Relaxed structures from a DFT study of these cases:
- an O vacancy with added Cl near the interface of amorphous Al2O3 on bixbyite In2O3(001)
- an O vacancy near the interface of amorphous Al2O3 on bixbyite In2O3(001)

They can include metastable forms and reference structures, such as a clean host or a free molecule. Learned potentials proposed many of the starting structures, and made any amorphous part.

A periodic cell (Al44ClIn48O137, charge +2, net moment 1 μB), relaxed in r2SCAN:
230
Lattice="10.1571 0 0 0 10.1571 0 0 0 26.5713" pbc="T T T"
O 6.618 4.122 0.041
O 8.774 6.303 0.005
O 2.101 4.521 0.163
O 3.904 9.409 0.321
In 0.173 4.953 1.039
In 2.65 7.768 0.983
In 7.938 2.707 1.131
In 0.212 9.816 1.057
In 2.742 2.775 1.211
In 7.633 7.742 1.187
In 5.297 0.54 1.266
In 5.338 5.441 1.252
O 9.332 1.243 2.063
O 1.225 6.433 2.117
O 6.329 9.092 2.136
O 4.247 4.005 2.195
O 4.007 6.786 2.329
O 1.724 9.17 2.402
O 3.681 1.324 2.534
O 8.786 4.151 2.464
O 6.787 6.325 2.516
O 9.095 8.666 2.472
O 6.529 1.747 2.593
O 1.391 3.652 2.604
In 7.844 0.133 3.333
In 2.681 5.241 3.318
In 10.007 2.694 3.671
In 0.496 7.761 3.659
In 5.527 7.761 3.681
In 4.945 2.67 3.762
In 2.674 0.161 3.992
In 7.812 5.226 4.052
O 4.01 8.731 4.748
O 8.768 1.288 4.848
O 1.37 1.725 4.808
O 6.463 3.685 4.812
O 9.114 6.817 4.79
O 6.8 9.201 4.847
O 3.677 4.14 4.88
O 1.742 6.364 4.864
O 9.232 4.04 5.244
O 6.335 6.444 5.225
O 1.261 9.124 5.199
O 4.111 1.341 5.267
In 0.167 0.51 6.215
In 2.7 2.716 6.219
In 7.796 2.708 6.222
In 5.235 4.913 6.231
In 0.167 5.597 6.221
In 2.682 7.79 6.215
In 7.763 7.789 6.207
In 5.238 9.976 6.209
O 6.351 1.375 7.166
O 1.283 4.061 7.194
O 4.112 6.456 7.186
O 9.192 9.133 7.164
O 6.813 4.139 7.544
O 8.74 6.373 7.544
O 3.647 9.223 7.54
O 1.727 1.295 7.568
O 9.128 1.739 7.63
O 1.345 6.834 7.638
O 6.418 8.761 7.62
O 4.038 3.68 7.652
In 7.762 0.178 8.39
In 2.696 5.261 8.416
In 9.952 7.804 8.746
In 0.511 2.717 8.751
In 5.584 2.72 8.753
In 4.864 7.817 8.751
In 2.683 0.189 9.1
In 7.774 5.262 9.08
O 9.129 3.687 9.85
O 6.414 6.839 9.834
O 6.798 1.298 9.928
O 4.023 1.768 9.915
O 1.318 8.786 9.882
O 8.724 9.231 9.932
O 1.73 4.15 9.972
O 3.628 6.404 9.957
O 6.375 4.075 10.295
O 9.193 6.459 10.322
O 4.08 9.18 10.325
O 1.264 1.387 10.355
In 7.8 2.714 11.248
In 5.201 0.582 11.303
In 2.692 2.714 11.332
In 0.165 4.914 11.264
In 5.243 5.611 11.253
In 2.649 7.845 11.277
In 7.728 7.811 11.259
In 0.113 10.019 11.297
O 4.138 4.066 12.189
O 6.285 9.177 12.194
O 9.186 1.386 12.358
O 1.208 6.467 12.353
O 6.435 1.854 12.641
O 8.79 4.125 12.6
O 6.78 6.386 12.613
O 3.994 6.902 12.653
O 9.067 8.785 12.658
O 1.666 9.217 12.682
O 1.388 3.692 12.751
O 3.65 1.358 12.85
In 7.67 0.16 13.44
In 2.716 5.314 13.388
In 0.362 7.782 13.821
In 5.442 7.851 13.782
In 4.942 2.803 13.861
In 10.012 2.774 13.882
In 7.944 5.3 14.079
In 2.59 0.12 14.249
O 3.976 4.478 14.824
O 6.884 8.955 14.844
O 8.925 6.958 14.944
O 4.133 9.082 15.012
O 8.732 1.258 15.13
O 1.15 1.514 15.054
O 6.744 3.665 15.081
O 5.854 1.281 15.22
O 6.318 6.316 15.32
O 2.079 6.372 15.252
O 9.402 4.205 15.355
O 1.021 8.986 15.472
Al 7.291 2.085 15.772
Al 7.539 7.684 15.802
Al 0.066 0.37 16
Al 4.814 0.167 16.099
O 3.416 1.248 16.264
Al 6.084 4.834 16.265
Al 3.107 5.036 16.289
O 1.691 3.937 16.417
Al 1.664 7.447 16.636
Al 0.131 4.819 16.741
Al 2.007 2.168 16.751
O 4.699 4.17 17.137
Cl 8.775 9.32 17.131
O 7.509 4.936 17.44
O 0.249 6.524 17.392
O 0.696 1.155 17.521
O 7.335 2.099 17.546
O 6.909 7.545 17.451
O 2.93 6.217 17.631
O 5.529 9.89 17.646
O 1.561 8.625 18.004
O 9.828 3.94 18.322
Al 8.059 3.499 18.4
O 2.525 2.833 18.487
Al 7.606 6.356 18.506
Al 4.249 3.246 18.558
Al 6.582 0.793 18.697
Al 5.822 8.297 18.689
Al 0.217 7.712 18.932
Al 0.774 0.656 19.246
O 4.136 7.962 19.179
O 5.091 1.867 19.413
Al 1.128 3.549 19.381
Al 3.341 6.202 19.393
Al 2.639 8.779 19.384
O 6.254 6.612 19.578
O 8.94 6.807 19.606
O 6.845 9.397 19.641
O 6.992 3.884 19.735
O 4.34 4.61 19.673
O 2.51 0.326 19.752
O 9.888 9.408 19.759
O 7.787 1.413 20.031
O 1.719 7.343 20.109
O 0.323 2.146 20.169
O 1.914 4.853 20.314
Al 6.005 5.196 20.58
Al 8.292 9.764 20.684
Al 3.931 1.055 20.773
Al 6.484 2.495 20.879
O 3.939 6.284 21.234
Al 3.639 4.282 21.445
Al 8.517 6.705 21.376
Al 9.233 2.223 21.535
O 3.077 2.501 21.523
O 5.522 1.187 21.735
Al 1.637 6.169 21.658
O 5.407 3.931 21.786
O 7.9 8.322 21.84
O 3.692 9.48 21.762
O 7.24 5.619 21.853
O 10.026 6.049 22.05
O 9.133 0.51 22.052
O 7.724 2.904 22.094
Al 3.925 7.741 22.234
O 0.114 3.35 22.517
Al 1.795 2.812 22.821
O 2.497 4.671 22.824
O 2.276 7.434 22.812
O 1.462 0.942 22.935
Al 6.875 4.154 23.09
Al 2.898 10.137 23.202
Al 10.134 0.053 23.42
Al 9.878 4.893 23.443
Al 6.963 8.279 23.373
Al 5.723 1.14 23.474
O 5.213 7.738 23.475
O 0.029 8.544 23.977
O 6.898 9.993 24.008
O 4.105 0.869 24.122
O 6.159 2.691 24.146
O 8.322 4.618 24.193
O 5.939 5.31 24.211
O 7.867 7.259 24.466
Al 1.68 7.694 24.536
O 1.683 3.09 24.594
O 0.781 5.833 24.576
O 2.467 9.322 24.657
O 9.499 1.035 24.815
Al 4.848 6.551 24.896
Al 2.354 4.855 24.98
O 3.118 6.727 25.286
Al 7.923 0.355 25.397
O 4.213 4.49 25.377
Al 7.422 5.653 25.4
Al 9.387 7.705 25.405
Al 0.505 2.213 25.581
Al 5.4 3.142 25.653
Al 3.24 0.425 25.751
O 5.987 6.758 26.297
O 0.868 8.025 26.313
O 8.576 9.122 26.31
O 4.268 1.954 26.446
O 1.63 1.14 26.532
O 6.926 1.27 26.471
O 9.658 3.243 26.541

A periodic cell (Al44ClIn48O137, charge +3), relaxed in r2SCAN:
230
Lattice="10.1571 0 0 0 10.1571 0 0 0 26.5713" pbc="T T T"
O 9.727 3.251 0.028
O 2.796 4.389 0.022
O 6.637 4.053 0.127
O 3.902 9.297 0.317
In 2.639 7.718 0.987
In 10.15 4.983 1.093
In 0.2 9.759 1.065
In 7.943 2.66 1.185
In 5.32 5.366 1.237
In 7.586 7.702 1.178
In 5.277 0.435 1.312
In 2.775 2.589 1.28
O 1.23 6.341 2.034
O 9.332 1.205 2.062
O 4.266 3.902 2.244
O 6.325 9.036 2.167
O 3.991 6.708 2.32
O 1.375 3.632 2.44
O 1.714 9.098 2.412
O 8.767 4.119 2.505
O 6.773 6.269 2.522
O 9.09 8.605 2.461
O 3.702 1.204 2.588
O 6.535 1.67 2.604
In 2.705 5.165 3.306
In 7.858 0.076 3.364
In 10.028 2.664 3.669
In 0.497 7.71 3.655
In 5.524 7.693 3.699
In 4.971 2.608 3.805
In 2.673 0.09 4.039
In 7.796 5.202 4.089
O 8.79 1.259 4.846
O 1.392 1.713 4.78
O 6.476 3.646 4.832
O 1.743 6.322 4.816
O 9.119 6.784 4.79
O 4.016 8.674 4.754
O 3.676 4.098 4.895
O 6.801 9.153 4.856
O 9.255 4.008 5.235
O 6.341 6.407 5.247
O 1.256 9.084 5.207
O 4.111 1.296 5.291
In 0.177 0.489 6.225
In 2.713 2.688 6.24
In 7.818 2.684 6.239
In 0.177 5.565 6.227
In 2.691 7.748 6.219
In 7.774 7.763 6.225
In 5.252 9.942 6.227
In 5.241 4.878 6.254
O 6.366 1.355 7.162
O 1.299 4.04 7.202
O 4.12 6.43 7.191
O 9.2 9.114 7.161
O 8.758 6.351 7.543
O 3.652 9.197 7.537
O 1.735 1.272 7.562
O 9.149 1.722 7.634
O 6.835 4.122 7.551
O 1.355 6.806 7.625
O 6.43 8.74 7.628
O 4.052 3.658 7.664
In 7.774 0.164 8.393
In 2.713 5.243 8.431
In 9.972 7.793 8.746
In 0.524 2.708 8.764
In 5.607 2.711 8.764
In 4.873 7.803 8.76
In 2.704 0.184 9.102
In 7.791 5.257 9.091
O 6.435 6.835 9.829
O 6.824 1.299 9.921
O 4.037 1.773 9.922
O 9.154 3.694 9.853
O 1.337 8.781 9.867
O 8.745 9.227 9.925
O 1.748 4.148 9.986
O 3.645 6.395 9.966
O 6.387 4.075 10.305
O 9.22 6.461 10.323
O 4.097 9.178 10.32
O 1.288 1.392 10.353
In 7.833 2.723 11.246
In 5.221 0.583 11.293
In 2.712 2.727 11.347
In 0.197 4.931 11.281
In 5.272 5.624 11.267
In 2.662 7.847 11.276
In 7.745 7.814 11.257
In 0.126 10.027 11.283
O 4.156 4.093 12.232
O 6.304 9.186 12.183
O 9.22 1.405 12.359
O 1.238 6.479 12.38
O 6.461 1.858 12.611
O 8.826 4.14 12.603
O 6.809 6.396 12.604
O 9.079 8.804 12.646
O 4.017 6.928 12.658
O 1.677 9.234 12.652
O 3.672 1.385 12.847
O 1.441 3.725 12.789
In 7.693 0.184 13.427
In 2.766 5.349 13.44
In 4.991 2.832 13.828
In 0.365 7.808 13.81
In 5.453 7.891 13.782
In 10.038 2.801 13.887
In 7.976 5.322 14.083
In 2.575 0.151 14.212
O 6.901 8.996 14.827
O 4.166 4.622 14.891
O 8.941 6.98 14.946
O 6.778 3.691 15.028
O 4.14 9.174 15.002
O 8.749 1.264 15.136
O 1.17 1.545 15.055
O 5.881 1.352 15.181
O 2.149 6.398 15.285
O 6.331 6.365 15.283
O 9.428 4.218 15.373
O 1.046 9.021 15.435
Al 7.327 2.13 15.768
Al 7.536 7.71 15.777
Al 4.794 0.298 16.049
Al 0.081 0.392 15.99
Al 5.947 4.838 16.123
O 3.435 1.38 16.306
Al 3.16 5.089 16.334
O 1.736 4.002 16.412
Al 1.715 7.499 16.637
Al 0.161 4.86 16.748
Al 1.979 2.225 16.772
Cl 8.811 9.259 17.099
O 4.691 4.154 17.183
O 7.429 4.979 17.372
O 0.318 6.553 17.383
O 6.798 7.63 17.41
O 0.659 1.199 17.508
O 7.379 2.154 17.545
O 3.153 6.323 17.642
O 5.57 10.073 17.563
O 1.536 8.686 17.959
O 9.82 4.022 18.335
Al 8.043 3.603 18.365
Al 7.42 6.379 18.436
O 2.439 2.873 18.527
Al 5.772 8.569 18.514
Al 4.18 3.206 18.562
Al 6.587 0.917 18.705
Al 0.087 7.822 18.838
O 4.153 8.191 19.145
Al 0.73 0.729 19.247
Al 4.071 6.33 19.212
O 5.058 1.864 19.415
O 5.94 6.44 19.376
Al 2.539 8.78 19.389
Al 1.081 3.608 19.465
O 8.75 6.882 19.527
O 6.826 9.455 19.582
O 6.997 3.9 19.745
O 4.278 4.53 19.706
O 9.792 9.511 19.699
O 2.443 0.339 19.76
O 7.734 1.444 20.084
O 1.439 7.527 20.114
O 0.248 2.194 20.186
O 1.792 4.794 20.585
Al 5.971 5.135 20.612
Al 8.248 9.841 20.665
Al 3.885 1.045 20.759
Al 6.461 2.515 20.926
O 4.025 6.345 21.121
Al 8.43 6.767 21.325
Al 3.551 4.288 21.432
Al 1.425 6.352 21.429
O 3.03 2.461 21.506
Al 9.218 2.273 21.588
O 5.486 1.178 21.74
O 5.378 3.912 21.806
O 7.14 5.719 21.818
O 7.848 8.389 21.806
O 3.635 9.454 21.751
O 9.907 6.094 22.035
O 9.11 0.547 22.071
O 7.701 2.962 22.143
Al 3.897 7.716 22.204
O 0.148 3.358 22.579
O 2.241 7.309 22.735
Al 1.843 2.783 22.89
O 1.445 0.928 23.009
O 2.779 4.459 23.042
Al 6.774 4.189 23.147
Al 2.878 10.109 23.195
Al 6.935 8.326 23.341
Al 10.101 0.057 23.424
Al 9.835 4.902 23.414
Al 5.667 1.152 23.472
O 5.194 7.785 23.451
O 0.031 8.54 23.966
O 6.861 10.021 24.015
O 4.064 0.842 24.137
O 6.073 2.695 24.183
O 8.291 4.651 24.184
O 5.894 5.305 24.302
O 7.843 7.325 24.457
Al 1.673 7.604 24.48
O 0.809 5.758 24.552
O 2.512 9.202 24.618
O 1.669 3.052 24.683
O 9.465 1.033 24.84
Al 2.406 4.815 24.781
Al 4.899 6.633 24.862
O 3.149 6.607 25.17
Al 7.38 5.707 25.336
Al 7.879 0.374 25.396
Al 9.359 7.758 25.397
Al 0.496 2.163 25.61
Al 3.238 0.316 25.741
Al 5.509 2.928 25.817
O 4.116 4.374 25.837
O 5.987 6.78 26.329
O 0.862 7.975 26.288
O 8.544 9.151 26.329
O 6.858 1.339 26.431
O 1.618 1.048 26.545
O 4.263 1.788 26.502
O 8.748 6.313 26.546

A periodic cell (Al44ClIn48O137, net moment 1 μB), relaxed in r2SCAN:
230
Lattice="10.1571 0 0 0 10.1571 0 0 0 26.5713" pbc="T T T"
O 9.586 3.232 0
O 6.499 4.042 0.099
O 1.962 4.513 0.268
O 3.878 9.467 0.333
In 2.673 7.774 0.96
In 7.869 2.691 1.123
In 0.088 4.953 1.104
In 7.602 7.751 1.149
In 0.206 9.83 1.066
In 2.704 2.787 1.24
In 5.285 0.567 1.25
In 5.357 5.433 1.274
O 9.31 1.241 2.08
O 1.201 6.446 2.134
O 6.306 9.095 2.126
O 4.203 4.029 2.218
O 4.006 6.793 2.326
O 1.719 9.176 2.4
O 3.66 1.337 2.534
O 8.729 4.134 2.481
O 6.795 6.341 2.523
O 9.073 8.661 2.46
O 6.501 1.743 2.614
O 1.362 3.644 2.673
In 7.824 0.123 3.324
In 2.656 5.252 3.318
In 9.971 2.678 3.683
In 0.477 7.767 3.652
In 5.511 7.767 3.672
In 4.917 2.68 3.764
In 2.658 0.161 3.989
In 7.791 5.229 4.065
O 1.346 1.71 4.822
O 6.44 3.686 4.821
O 9.101 6.817 4.796
O 3.994 8.734 4.751
O 6.783 9.2 4.849
O 8.738 1.274 4.861
O 3.655 4.147 4.895
O 1.726 6.364 4.878
O 6.314 6.447 5.229
O 1.242 9.118 5.201
O 4.092 1.344 5.27
O 9.208 4.036 5.256
In 0.149 0.502 6.218
In 2.679 2.716 6.216
In 7.774 2.703 6.224
In 5.214 4.914 6.232
In 0.154 5.594 6.218
In 2.666 7.79 6.213
In 7.748 7.788 6.204
In 5.222 9.976 6.204
O 6.331 1.372 7.176
O 1.264 4.059 7.201
O 4.098 6.457 7.195
O 9.177 9.128 7.173
O 8.727 6.371 7.547
O 3.635 9.221 7.545
O 1.711 1.292 7.575
O 9.108 1.735 7.639
O 6.793 4.137 7.55
O 1.335 6.832 7.649
O 6.406 8.759 7.624
O 4.017 3.677 7.663
In 7.748 0.174 8.391
In 2.682 5.258 8.418
In 0.497 2.712 8.749
In 4.854 7.814 8.748
In 9.941 7.801 8.745
In 5.568 2.719 8.753
In 2.674 0.187 9.098
In 7.764 5.259 9.076
O 6.405 6.836 9.841
O 6.787 1.292 9.937
O 4.014 1.763 9.924
O 9.12 3.686 9.854
O 1.308 8.784 9.888
O 8.712 9.231 9.942
O 1.723 4.146 9.981
O 3.62 6.396 9.966
O 6.368 4.07 10.304
O 9.183 6.458 10.33
O 4.073 9.174 10.331
O 1.254 1.386 10.364
In 7.795 2.709 11.244
In 5.236 5.607 11.25
In 5.195 0.575 11.301
In 2.685 2.709 11.331
In 0.159 4.914 11.259
In 2.641 7.839 11.273
In 7.721 7.807 11.258
In 0.105 10.015 11.295
O 4.135 4.059 12.195
O 6.277 9.171 12.205
O 9.182 1.382 12.366
O 1.201 6.462 12.359
O 8.788 4.119 12.603
O 6.773 6.382 12.625
O 6.437 1.85 12.651
O 3.988 6.899 12.66
O 9.059 8.781 12.669
O 1.661 9.212 12.687
O 1.39 3.689 12.761
O 3.652 1.353 12.86
In 7.667 0.155 13.44
In 2.715 5.309 13.383
In 0.359 7.777 13.82
In 5.439 7.844 13.783
In 4.944 2.801 13.858
In 10.012 2.769 13.876
In 7.947 5.299 14.076
In 2.596 0.111 14.245
O 3.992 4.487 14.823
O 6.878 8.953 14.854
O 8.924 6.954 14.957
O 4.131 9.067 15.027
O 8.739 1.256 15.135
O 1.158 1.513 15.053
O 6.756 3.66 15.093
O 5.858 1.275 15.226
O 2.075 6.365 15.248
O 9.414 4.209 15.349
O 6.319 6.313 15.333
O 1.025 8.982 15.471
Al 7.295 2.076 15.773
Al 7.538 7.68 15.805
Al 0.074 0.368 15.995
Al 4.823 0.155 16.102
O 3.425 1.237 16.261
Al 6.092 4.829 16.271
Al 3.119 5.035 16.282
O 1.707 3.935 16.413
Al 1.68 7.449 16.63
Al 2.019 2.161 16.742
Al 0.15 4.827 16.726
O 4.71 4.154 17.136
Cl 8.784 9.321 17.127
O 7.516 4.938 17.447
O 0.269 6.526 17.39
O 0.709 1.148 17.511
O 7.349 2.087 17.546
O 6.927 7.543 17.458
O 2.955 6.225 17.609
O 5.542 9.882 17.647
O 1.584 8.628 17.995
O 9.837 3.933 18.291
Al 8.078 3.491 18.382
O 2.543 2.815 18.469
Al 7.634 6.36 18.513
Al 4.264 3.231 18.561
Al 6.592 0.784 18.706
Al 5.832 8.283 18.695
Al 0.245 7.716 18.939
Al 0.792 0.649 19.236
O 4.15 7.951 19.168
Al 1.141 3.55 19.348
O 5.104 1.849 19.408
Al 3.321 6.169 19.383
Al 2.662 8.776 19.381
O 6.27 6.595 19.577
O 8.969 6.812 19.604
O 6.854 9.384 19.644
O 2.527 0.323 19.744
O 7.021 3.844 19.726
O 4.372 4.599 19.669
O 9.899 9.408 19.744
O 7.797 1.391 20.04
O 0.332 2.144 20.131
O 1.722 7.38 20.113
O 1.919 4.908 20.176
Al 6.085 5.168 20.574
Al 8.308 9.752 20.69
Al 3.951 1.045 20.778
Al 6.509 2.484 20.903
O 3.883 6.292 21.213
Al 3.692 4.273 21.425
Al 8.592 6.707 21.391
Al 9.256 2.218 21.518
O 3.106 2.502 21.497
Al 1.718 6.167 21.649
O 5.537 1.189 21.744
O 5.449 3.945 21.783
O 7.349 5.574 21.796
O 7.919 8.312 21.835
O 3.707 9.488 21.759
O 9.178 0.504 22.034
O 10.107 6.068 22.048
O 7.747 2.873 22.114
Al 3.952 7.74 22.243
O 0.139 3.361 22.437
O 2.458 4.666 22.68
Al 1.812 2.853 22.802
O 2.322 7.438 22.839
O 1.489 0.981 22.941
Al 6.971 4.173 23.122
Al 2.917 10.154 23.202
Al 0.007 0.077 23.425
Al 10.004 4.893 23.436
Al 6.953 8.262 23.37
Al 5.74 1.159 23.492
O 5.231 7.684 23.453
O 0.084 8.575 23.971
O 6.899 9.989 23.992
O 4.108 0.911 24.109
O 6.171 2.705 24.167
O 8.464 4.615 24.192
O 6.141 5.343 24.182
O 7.953 7.318 24.44
O 1.588 3.193 24.573
O 0.848 5.889 24.586
Al 1.731 7.716 24.554
O 2.485 9.359 24.66
O 9.486 1.06 24.792
Al 4.84 6.307 24.898
Al 2.322 4.894 25.167
O 4.098 4.559 25.271
Al 7.498 5.735 25.296
Al 7.928 0.34 25.387
O 3.138 6.794 25.399
Al 9.443 7.739 25.405
Al 0.457 2.262 25.585
Al 5.275 3.265 25.575
Al 3.23 0.478 25.753
O 6.012 6.718 26.283
O 0.884 8.066 26.321
O 8.605 9.127 26.301
O 4.227 2.006 26.422
O 1.602 1.185 26.509
O 6.939 1.175 26.51
O 8.792 6.322 26.559

A periodic cell (Al44ClIn48O137, charge +1), relaxed in r2SCAN:
230
Lattice="10.1571 0 0 0 10.1571 0 0 0 26.5713" pbc="T T T"
O 6.518 4.062 0.111
O 1.981 4.554 0.297
O 3.883 9.484 0.344
In 2.675 7.792 0.964
In 7.882 2.708 1.118
In 0.09 4.974 1.101
In 0.212 9.849 1.071
In 2.708 2.803 1.245
In 7.602 7.764 1.151
In 5.294 0.584 1.25
In 5.349 5.443 1.26
O 9.31 1.254 2.082
O 1.199 6.459 2.142
O 6.305 9.105 2.129
O 4.209 4.042 2.229
O 4.003 6.801 2.325
O 1.716 9.183 2.407
O 3.66 1.344 2.54
O 8.736 4.144 2.482
O 6.79 6.347 2.523
O 9.072 8.672 2.469
O 6.505 1.752 2.618
O 1.363 3.648 2.681
In 7.818 0.127 3.32
In 2.655 5.255 3.312
In 9.97 2.679 3.679
In 0.469 7.767 3.653
In 5.511 7.766 3.664
In 4.912 2.678 3.762
In 2.658 0.158 3.986
In 7.779 5.223 4.059
O 3.989 8.72 4.749
O 1.337 1.699 4.816
O 6.433 3.68 4.821
O 9.094 6.806 4.794
O 6.779 9.19 4.846
O 8.734 1.269 4.856
O 3.644 4.138 4.898
O 1.717 6.351 4.876
O 6.3 6.436 5.228
O 1.242 9.106 5.201
O 4.086 1.332 5.27
O 9.194 4.025 5.256
In 0.139 0.485 6.205
In 2.669 2.7 6.21
In 7.763 2.688 6.217
In 5.203 4.898 6.231
In 0.143 5.577 6.21
In 2.657 7.769 6.207
In 7.736 7.77 6.197
In 5.212 9.956 6.195
O 6.322 1.351 7.156
O 1.249 4.037 7.198
O 4.079 6.432 7.192
O 9.168 9.104 7.154
O 6.776 4.113 7.545
O 8.706 6.343 7.54
O 3.626 9.195 7.534
O 1.701 1.269 7.555
O 9.096 1.708 7.625
O 1.319 6.803 7.638
O 6.388 8.734 7.615
O 4.002 3.658 7.661
In 7.735 0.147 8.371
In 2.659 5.228 8.417
In 0.479 2.684 8.736
In 5.551 2.691 8.746
In 4.838 7.784 8.741
In 9.916 7.756 8.736
In 2.655 0.15 9.079
In 7.747 5.225 9.075
O 9.095 3.649 9.829
O 6.38 6.8 9.831
O 6.77 1.261 9.903
O 3.992 1.724 9.896
O 1.292 8.733 9.863
O 8.684 9.173 9.904
O 1.687 4.117 9.986
O 3.602 6.363 9.952
O 1.243 1.336 10.312
O 6.345 4.04 10.295
O 9.164 6.409 10.329
O 4.044 9.132 10.318
In 7.778 2.67 11.236
In 5.212 5.575 11.249
In 7.696 7.763 11.249
In 0.077 9.969 11.244
In 5.18 0.535 11.266
In 2.637 2.656 11.309
In 0.11 4.837 11.284
In 2.618 7.783 11.262
O 4.075 4.029 12.141
O 9.178 1.334 12.244
O 6.268 9.138 12.171
O 1.175 6.391 12.349
O 6.37 1.815 12.589
O 8.758 4.059 12.601
O 6.748 6.341 12.625
O 9.036 8.74 12.63
O 1.618 9.16 12.642
O 3.953 6.849 12.663
O 3.607 1.317 12.805
O 1.339 3.561 12.798
In 7.67 0.15 13.405
In 2.669 5.221 13.376
In 4.916 2.786 13.785
In 0.313 7.732 13.767
In 5.424 7.822 13.763
In 9.966 2.623 13.959
In 7.942 5.25 14.078
In 2.582 0.068 14.16
O 8.455 1.463 14.845
O 3.953 4.366 14.793
O 6.836 8.976 14.829
O 8.892 6.941 14.916
O 4.127 9.073 14.962
O 6.684 3.733 15.063
O 1.099 1.214 15.218
O 5.655 1.376 15.265
O 9.434 4.213 15.33
O 2.053 6.118 15.255
O 6.264 6.365 15.359
O 1.272 8.65 15.424
Al 7.152 2.13 15.725
Al 7.529 7.705 15.763
Al 4.774 0.124 16.108
Al 3.12 4.909 16.268
Al 6.072 4.868 16.277
O 1.694 3.823 16.438
O 3.303 1.022 16.472
Al 0.757 10.012 16.474
Al 1.753 7.265 16.587
Al 0.164 4.786 16.71
Al 2.013 2.116 16.877
Cl 8.868 9.461 16.894
O 4.698 4.146 17.136
O 7.513 4.949 17.43
O 0.291 6.498 17.394
O 7.3 2.111 17.506
O 7.059 7.615 17.455
O 2.964 6.181 17.577
O 5.591 9.873 17.609
O 0.793 1.117 17.739
O 1.555 8.7 17.837
O 9.836 3.92 18.293
Al 8.07 3.483 18.353
O 2.566 2.864 18.543
Al 7.673 6.372 18.487
Al 4.287 3.253 18.595
Al 6.593 0.805 18.681
Al 5.877 8.3 18.655
Al 0.24 7.725 18.91
O 4.16 7.974 19.056
Al 2.681 8.823 19.243
O 5.109 1.851 19.414
Al 1.141 3.603 19.371
Al 3.324 6.204 19.367
Al 0.799 0.705 19.454
O 6.281 6.609 19.522
O 8.988 6.827 19.598
O 6.857 9.409 19.636
O 7.025 3.859 19.706
O 4.388 4.639 19.683
O 9.899 9.417 19.738
O 2.542 0.312 19.802
O 7.805 1.412 20.005
O 1.748 7.439 19.988
O 0.36 2.233 20.243
O 1.916 4.968 20.181
Al 6.118 5.194 20.549
Al 8.3 9.793 20.68
Al 3.993 1.059 20.809
Al 6.554 2.502 20.892
O 3.853 6.37 21.189
Al 3.729 4.295 21.437
Al 8.616 6.752 21.384
O 3.144 2.525 21.526
Al 9.304 2.283 21.616
Al 1.76 6.2 21.645
O 5.583 1.23 21.756
O 5.48 3.993 21.785
O 7.37 5.618 21.776
O 7.931 8.352 21.834
O 3.767 9.542 21.801
O 9.203 0.542 22.028
O 10.137 6.117 22.042
O 7.773 2.924 22.112
Al 3.961 7.794 22.248
O 0.173 3.409 22.543
O 2.504 4.703 22.687
Al 1.861 2.895 22.842
O 2.321 7.494 22.827
O 1.504 1.013 22.943
Al 6.972 4.219 23.116
Al 2.938 0.039 23.22
Al 0.026 0.097 23.429
Al 10.005 4.967 23.448
Al 6.963 8.297 23.369
Al 5.757 1.194 23.505
O 5.239 7.715 23.459
O 0.092 8.597 23.98
O 6.918 10.022 23.996
O 4.127 0.947 24.133
O 6.184 2.745 24.17
O 8.465 4.668 24.19
O 6.145 5.387 24.177
O 7.96 7.359 24.449
O 1.684 3.192 24.621
O 0.875 5.91 24.596
Al 1.741 7.748 24.554
O 2.488 9.395 24.669
O 9.508 1.084 24.794
Al 4.854 6.35 24.903
Al 2.352 4.92 25.194
O 4.131 4.602 25.329
Al 7.502 5.774 25.295
Al 7.946 0.367 25.391
O 3.149 6.827 25.396
Al 9.45 7.774 25.416
Al 0.488 2.284 25.586
Al 5.293 3.284 25.591
Al 3.24 0.502 25.768
O 6.027 6.748 26.292
O 0.893 8.092 26.33
O 8.617 9.158 26.317
O 4.239 2.029 26.441
O 1.609 1.2 26.535
O 6.947 1.2 26.509
O 9.606 3.253 26.566
O 8.801 6.35 26.562
